Relaxed structures: I4/mmm In(110) on Pm-3m LaZn(100)

5 cells of In(110) on 4 of LaZn(100), with [1-13] along [010]; the film is strained by +1.1% and +0.1% in the plane and −0.9% along its normal. The learned potential PET-MAD placed the film on the substrate, for up to three pairs of terminations. DFT then relaxed up to 6 Å on each side of the interface, with the rest of the substrate held and the rest of the film rigid, and the same atoms of each slab alone.

The interface (In25La16Zn16), relaxed in r2SCAN+rVV10:
57
Lattice="7.4728 0 0 0 7.4728 0 0 0 38.4" pbc="T T F"
Zn 1.875 1.861 6.894
Zn 5.611 1.861 6.894
Zn 1.875 5.598 6.894
Zn 5.611 5.598 6.894
La 0.003 3.729 8.559
La 3.74 3.729 8.559
La 0.003 7.466 8.559
La 3.74 7.466 8.559
Zn 1.876 1.869 10.419
Zn 5.612 1.869 10.419
Zn 1.876 5.605 10.419
Zn 5.612 5.605 10.419
La 0 0 12.286
La 3.736 0 12.286
La 0 3.736 12.286
La 3.736 3.736 12.286
Zn 1.868 1.868 14.154
Zn 5.605 1.868 14.154
Zn 1.868 5.605 14.154
Zn 5.605 5.605 14.154
La 3.739 3.738 15.856
La 3.73 0 16.126
La 7.467 0 16.076
La 7.464 3.736 16.143
Zn 5.4 2.042 17.919
Zn 2.055 2.053 17.893
Zn 2.056 5.411 17.914
Zn 5.402 5.429 17.903
La 7.466 7.465 19.329
La 7.459 3.73 19.847
La 3.717 7.47 19.881
La 3.725 3.734 20.042
In 1.585 1.625 21.877
In 5.867 1.597 21.859
In 1.567 5.856 21.872
In 5.859 5.853 21.865
In 7.431 3.726 23.523
In 3.71 7.458 23.465
In 4.848 2.534 24.836
In 2.537 4.906 24.847
In 1.246 1.142 24.99
In 6.114 6.255 25.012
In 6.682 1.438 27.399
In 2.198 2.932 27.399
In 5.187 4.427 27.399
In 0.704 5.922 27.399
In 3.693 7.416 27.399
In 1.452 0.685 29.712
In 4.441 2.18 29.712
In 7.43 3.674 29.712
In 2.947 5.169 29.712
In 5.936 6.663 29.712
In 6.683 1.437 32.026
In 2.2 2.931 32.026
In 5.189 4.426 32.026
In 0.705 5.92 32.026
In 3.694 7.415 32.026

The strained slab of I4/mmm In(110) alone (In25), relaxed in r2SCAN+rVV10:
25
Lattice="7.4728 0 0 0 7.4728 0 0 0 22.4" pbc="T T F"
In 6.652 1.397 6.415
In 2.163 2.891 6.413
In 5.161 4.385 6.412
In 0.674 5.88 6.421
In 3.665 7.375 6.411
In 1.419 0.649 8.82
In 4.404 2.145 8.817
In 7.395 3.636 8.825
In 2.916 5.132 8.816
In 5.9 6.627 8.821
In 6.643 1.399 11.208
In 2.16 2.894 11.208
In 5.149 4.389 11.208
In 0.665 5.883 11.208
In 3.654 7.378 11.208
In 1.413 0.647 13.52
In 4.402 2.141 13.52
In 7.392 3.636 13.52
In 2.908 5.13 13.52
In 5.897 6.625 13.52
In 6.644 1.398 15.834
In 2.161 2.893 15.834
In 5.15 4.387 15.834
In 0.666 5.882 15.834
In 3.655 7.376 15.834
